Relaxed surfaces of IrAs2 (P2/c)

Miller indices refer to the conventional cell with roughly a = 6.1 Å, b = 6.8 Å, c = 10.3 Å, beta = 90.2°. A slab's termination, or an adsorbate's site, needn't be the most stable one. Unless it was free, the lattice is the bulk crystal's, which may come from another functional.

A (011) slab (32 As and 16 Ir atoms), relaxed in r2SCAN with the first 24 atoms held:
48
Lattice="6.1021 0 0 0.028 12.3133 0 0 0 24.0822" pbc="T T F"
As 5.354 4.268 10.003
As 5.296 10.287 10.048
As 3.827 1.032 10.193
As 3.841 7.188 10.191
Ir 3.058 9.472 10.422
Ir 6.084 0.189 10.535
Ir 3.044 3.345 10.467
Ir 6.099 6.541 10.831
As 0.82 8.808 11.023
As 0.734 2.556 11.133
As 2.295 11.737 11.223
As 2.281 5.607 11.264
As 3.821 9.316 12.819
As 5.34 0.054 12.95
As 3.807 3.187 12.859
As 5.282 6.115 13.059
Ir 6.106 8.382 13.252
Ir 6.092 2.42 13.547
Ir 3.058 11.578 13.615
Ir 3.044 5.451 13.661
As 2.247 1.578 13.89
As 2.261 7.736 13.891
As 0.806 4.636 14.034
As 0.748 10.655 14.079
As 3.844 5.62 7.333
As 5.285 2.471 7.392
As 5.347 8.648 7.412
As 3.857 11.777 7.369
Ir 6.053 4.682 7.778
Ir 6.058 10.878 7.923
Ir 3.111 1.633 8.025
Ir 3.143 7.772 8.028
As 2.235 3.923 8.126
As 2.255 10.071 8.106
As 0.806 0.835 8.169
As 0.809 6.944 8.267
As 5.293 7.979 15.815
As 5.268 1.775 15.913
As 3.847 4.852 15.976
As 3.867 11 15.956
Ir 2.963 0.977 16.057
Ir 2.959 7.151 16.054
Ir 0.044 4.046 16.159
Ir 0.049 10.241 16.304
As 0.789 0.139 16.69
As 2.245 3.146 16.713
As 0.755 6.275 16.671
As 2.258 9.303 16.749

A (011) slab (32 As and 16 Ir atoms), relaxed in r2SCAN with the first 24 atoms held:
48
Lattice="6.1021 0 0 0.028 12.3133 0 0 0 24.0541" pbc="T T F"
As 3.821 5.586 9.975
As 3.835 11.769 10.016
As 5.368 8.637 10.106
As 5.282 2.385 10.216
Ir 6.106 4.651 10.408
Ir 6.12 11.003 10.704
Ir 3.044 1.72 10.817
Ir 3.058 7.847 10.772
As 2.261 4.005 11.048
As 2.275 10.16 11.046
As 0.806 0.905 11.191
As 0.748 6.924 11.236
As 5.354 4.268 12.819
As 5.296 10.287 12.863
As 3.827 1.032 13.008
As 3.841 7.188 13.006
Ir 3.058 9.472 13.237
Ir 3.044 3.345 13.282
Ir 6.084 0.189 13.35
Ir 6.099 6.541 13.646
As 0.82 8.808 13.838
As 0.734 2.556 13.948
As 2.295 11.737 14.038
As 2.281 5.607 14.079
As 5.29 6.702 7.279
As 5.31 0.58 7.382
As 3.85 3.561 7.414
As 3.876 9.73 7.359
Ir 3.107 5.786 7.699
Ir 3.128 11.947 7.776
Ir 6.065 8.852 7.87
Ir 6.025 2.75 8.038
As 0.824 5.039 8.02
As 0.823 11.163 8.164
As 2.261 1.914 8.3
As 2.287 8.058 8.277
As 3.815 3.134 15.777
As 3.841 9.279 15.754
As 5.279 0.029 15.89
As 5.278 6.154 16.034
Ir 0.077 8.443 16.016
Ir 0.037 2.34 16.185
Ir 3.002 11.559 16.278
Ir 2.995 5.406 16.355
As 2.252 7.632 16.64
As 2.226 1.462 16.695
As 0.792 10.612 16.672
As 0.812 4.49 16.775

A (100) slab (32 As and 16 Ir atoms), relaxed in r2SCAN with the first 24 atoms held:
48
Lattice="6.7778 0 0 0 10.2801 0 0 0 25.076" pbc="T T F"
As 0.109 1.67 10.184
As 6.669 6.81 10.184
As 3.319 1.53 10.255
As 3.459 6.67 10.255
Ir 5.26 0.086 10.996
Ir 5.26 5.021 11.002
Ir 1.517 5.226 10.996
Ir 1.517 10.161 11.002
As 3.319 3.577 11.743
As 3.459 8.717 11.743
As 0.109 3.437 11.814
As 6.669 8.577 11.814
As 1.696 0.767 13.262
As 5.108 1.098 13.283
As 5.082 5.907 13.262
As 1.67 6.238 13.283
Ir 0.245 2.545 14.05
Ir 3.198 2.545 14.05
Ir 3.58 7.685 14.05
Ir 6.532 7.685 14.05
As 5.108 3.992 14.817
As 1.696 4.323 14.838
As 1.67 9.132 14.817
As 5.082 9.463 14.838
As 1.729 0.785 7.072
As 5.049 5.925 7.072
As 5.082 1.266 7.188
As 1.696 6.406 7.188
Ir 0.294 2.506 8.042
Ir 6.484 7.646 8.042
Ir 3.132 2.497 8.116
Ir 3.645 7.637 8.116
As 5.114 4.006 8.658
As 1.684 4.384 8.682
As 1.664 9.146 8.658
As 5.094 9.524 8.682
As 0.1 1.683 16.318
As 6.678 6.823 16.318
As 3.339 1.512 16.441
As 3.439 6.652 16.441
Ir 5.319 4.96 16.973
Ir 1.454 5.098 16.993
Ir 1.459 10.1 16.973
Ir 5.324 10.238 16.993
As 3.371 3.737 17.825
As 3.407 8.877 17.825
As 0.044 3.376 18.035
As 6.733 8.516 18.035

A (10-2) slab (48 As and 24 Ir atoms), relaxed in r2SCAN with the first 24 atoms held:
72
Lattice="6.7778 0 0 0 15.9354 0 0 0 25.322" pbc="T T F"
As 3.319 7.543 11.096
As 3.459 15.511 11.096
As 0.109 7.508 11.25
As 6.669 15.475 11.25
As 0.109 5.123 11.555
As 6.669 13.09 11.555
As 3.319 5.087 11.708
As 3.459 13.055 11.708
As 5.082 2.425 12.515
As 1.696 10.393 12.515
As 1.67 2.197 12.755
As 5.108 10.165 12.755
Ir 5.26 4.726 13.29
Ir 1.517 12.694 13.29
Ir 3.58 0.679 13.37
Ir 6.532 0.679 13.37
Ir 0.245 8.646 13.37
Ir 3.198 8.646 13.37
Ir 1.517 4.599 13.451
Ir 5.26 12.567 13.451
As 5.108 7.128 13.985
As 1.67 15.096 13.985
As 1.696 6.9 14.226
As 5.082 14.867 14.226
As 0.565 2.848 7.148
As 6.212 10.816 7.148
As 3.07 2.756 7.219
As 3.708 10.723 7.219
As 0.152 0.46 7.463
As 6.625 8.428 7.463
As 3.299 0.37 7.78
As 3.478 8.338 7.78
As 1.731 5.745 8.741
As 5.047 13.713 8.741
As 5.143 5.437 8.985
As 1.635 13.405 8.985
Ir 5.324 0.058 9.305
Ir 1.454 8.026 9.305
Ir 0.282 3.98 9.376
Ir 3.215 3.986 9.431
Ir 6.496 11.948 9.376
Ir 3.563 11.954 9.431
Ir 5.266 7.818 9.509
Ir 1.512 15.786 9.509
As 5.146 2.444 9.995
As 1.632 10.412 9.995
As 1.7 2.199 10.272
As 5.078 10.166 10.272
As 3.459 4.255 14.961
As 3.319 12.222 14.961
As 6.698 4.151 15.191
As 0.08 12.119 15.191
As 3.457 1.808 15.532
As 3.321 9.776 15.532
As 6.66 1.727 15.616
As 0.118 9.695 15.616
As 5.07 7.113 16.472
As 1.708 15.081 16.472
As 1.696 6.829 16.746
As 5.081 14.796 16.746
Ir 1.72 1.522 17.051
Ir 3.64 5.271 17.108
Ir 5.057 9.49 17.051
Ir 3.138 13.239 17.108
Ir 5.003 1.308 17.214
Ir 6.5 5.288 17.208
Ir 1.775 9.276 17.214
Ir 0.278 13.256 17.208
As 1.703 3.857 17.771
As 5.075 11.824 17.771
As 5.029 3.536 18.084
As 1.749 11.503 18.084
